Relaxed crystal structures

ZrIr (Cmcm), relaxed in r2SCAN:
{"group": "Cmcm", "cell": {"a": 3.178, "b": 10.214, "c": 4.484}, "sites": [["Zr", "4c", 0, 0.1424, 0.25], ["Ir", "4c", 0, 0.4076, 0.25]]}

ZrPt (Cm), no spin, relaxed in r2SCAN:
{"group": "Cm", "cell": {"a": 6.89, "b": 8.548, "c": 5.475, "beta": 108.29}, "sites": [["Zr", "2a", 0.0706, 0, 0.2822], ["Zr", "2a", 0.567, 0, 0.285], ["Zr", "4b", 0.9277, 0.2429, 0.719], ["Pt", "2a", 0.2121, 0, 0.8158], ["Pt", "2a", 0.6917, 0, 0.8166], ["Pt", "4b", 0.7944, 0.2489, 0.1857]]}

ZrPt (Cmcm), relaxed in LDA:
{"group": "Cmcm", "cell": {"a": 3.38, "b": 10.234, "c": 4.236}, "sites": [["Zr", "4c", 0, 0.1415, 0.25], ["Pt", "4c", 0, 0.4083, 0.25]]}
